Relaxed surfaces of AgCs3 (P-6m2)

Miller indices refer to the conventional cell with roughly a = 5.5 Å, c = 42.4 Å. A slab's termination, or an adsorbate's site, needn't be the most stable one. Unless it was free, the lattice is the bulk crystal's, which may come from another functional.

A (0001) slab (3 Ag and 9 Cs atoms), relaxed in r2SCAN with the first 7 atoms held:
12
Lattice="5.5083 0 0 -2.7541 4.7703 0 0 0 53.6808" pbc="T T F"
Cs 0 0 13.192
Cs 0 3.18 17.955
Cs 2.754 1.59 22.537
Cs 0 0 27.138
Cs 0 3.18 31.723
Cs 0 0 36.307
Cs 2.754 1.59 40.909
Cs 0 0 8.15
Ag 2.754 0 10.635
Ag -1.377 2.385 10.635
Ag 1.377 2.385 10.635
Cs 0 3.18 45.474

A (0001) slab (3 Ag and 9 Cs atoms, net moment 0.2 μB), relaxed in r2SCAN with the first 10 atoms held:
12
Lattice="5.5083 0 0 -2.7541 4.7703 0 0 0 53.8417" pbc="T T F"
Cs 0 3.18 12.774
Cs 0 0 17.359
Cs 2.754 1.59 21.96
Cs 0 3.18 26.542
Cs 0 0 31.305
Ag 2.754 0 33.806
Ag -1.377 2.385 33.806
Ag 1.377 2.385 33.806
Cs 0 0 36.307
Cs 0 3.18 41.07
Cs 0 0 8.19
Cs 2.754 1.59 45.652

A (10-16) slab (9 Ag and 27 Cs atoms, net moment 0.2 μB), relaxed in r2SCAN with the first 14 atoms held:
36
Lattice="5.5083 0 0 0 50.8777 0 0 0 30.7908" pbc="T T F"
Cs 0 17.826 13.45
Ag 0 32.093 13.541
Cs 2.754 22.509 14.713
Cs 2.754 0.18 14.906
Cs 2.754 5.759 14.856
Cs 2.754 34.16 14.948
Cs 2.754 45.464 14.946
Cs 2.754 39.887 14.998
Ag 1.377 30.751 15.513
Ag 4.131 30.751 15.513
Cs 0 10.444 16.12
Cs 0 27.341 16.078
Cs 2.754 15.143 17.394
Ag 2.754 29.409 17.485
Cs 0 32.789 8.233
Ag 2.754 34.718 9.613
Cs 0 2.932 10.913
Cs 0 48.217 10.948
Cs 0 8.413 10.955
Cs 0 36.784 11.004
Cs 0 42.609 11.028
Ag 1.391 33.345 11.579
Ag 4.117 33.345 11.579
Cs 2.754 13.101 12.163
Cs 2.754 29.907 12.186
Cs 0 19.835 18.623
Cs 0 2.935 18.878
Cs 0 37.194 18.944
Cs 0 42.676 18.891
Cs 0 48.269 18.858
Cs 0 31.461 18.951
Ag 1.354 28.082 19.396
Ag 4.154 28.082 19.396
Cs 2.754 7.601 20.02
Cs 0 12.31 21.286
Cs 2.754 16.935 22.414

A (10-10) slab (9 Ag and 27 Cs atoms, net moment 0.3 μB), relaxed in r2SCAN with the first 20 atoms held:
36
Lattice="5.5083 0 0 0 42.0634 0 0 0 32.281" pbc="T T F"
Ag 0 0 12.96
Cs 2.754 2.501 12.96
Cs 2.754 16.447 12.96
Cs 2.754 25.616 12.96
Cs 2.754 39.562 12.96
Cs 0 7.264 14.55
Cs 0 21.032 14.55
Cs 0 34.8 14.55
Ag 1.377 0 15.345
Ag 4.131 0 15.345
Cs 2.754 11.846 16.141
Cs 2.754 30.218 16.141
Ag 2.754 0 17.731
Cs 0 2.501 17.731
Cs 0 16.447 17.731
Cs 0 25.616 17.731
Cs 0 39.562 17.731
Cs 2.754 7.264 19.321
Cs 2.754 21.032 19.321
Cs 2.754 34.8 19.321
Ag 2.754 0 8.234
Cs 0 2.476 8.254
Cs 0 39.588 8.254
Cs 2.754 7.297 9.784
Cs 2.754 34.766 9.784
Ag 1.387 0 10.623
Ag 4.121 0 10.623
Cs 0 11.792 11.34
Cs 0 30.272 11.34
Ag 1.354 0 20.056
Ag 4.155 0 20.056
Cs 0 11.843 20.898
Cs 0 30.22 20.898
Cs 2.754 16.476 22.512
Cs 2.754 25.587 22.512
Cs 0 21.032 24.069

A (10-11) slab (9 Ag and 27 Cs atoms, net moment 0.4 μB), relaxed in r2SCAN with the first 20 atoms held:
36
Lattice="5.5083 0 0 2.7541 42.333 0 0 0 32.1512" pbc="T T F"
Cs 2.754 15.805 12.385
Cs 5.508 6.501 12.93
Ag 4.131 41.527 12.901
Ag 6.885 41.527 12.901
Cs 2.754 24.915 13.418
Cs 5.508 20.181 14.481
Cs 2.754 10.874 15.026
Cs 2.754 38.773 14.99
Ag 5.508 41.258 15.271
Cs 5.508 1.41 15.553
Cs 5.508 33.861 16.033
Cs 5.508 15.268 17.125
Cs 2.754 29.129 17.096
Ag 4.131 40.989 17.641
Ag 6.885 40.989 17.641
Cs 2.754 5.963 17.67
Cs 5.508 24.378 18.158
Cs 2.754 19.643 19.221
Cs 5.508 38.235 19.729
Cs 5.508 10.337 19.766
Cs 2.754 6.922 8.317
Cs 5.508 11.302 10.249
Cs 5.508 39.257 10.32
Ag 2.754 41.712 10.526
Cs 2.754 1.871 10.714
Cs 2.755 34.34 11.339
Cs 5.509 29.686 12.373
Ag 2.754 40.753 19.97
Cs 2.754 0.913 20.316
Cs 2.754 33.28 20.779
Cs 5.508 28.529 21.823
Cs 2.754 14.755 21.881
Ag 4.153 40.486 22.284
Ag 6.863 40.487 22.284
Cs 2.754 23.733 22.919
Cs 5.508 19.066 23.853
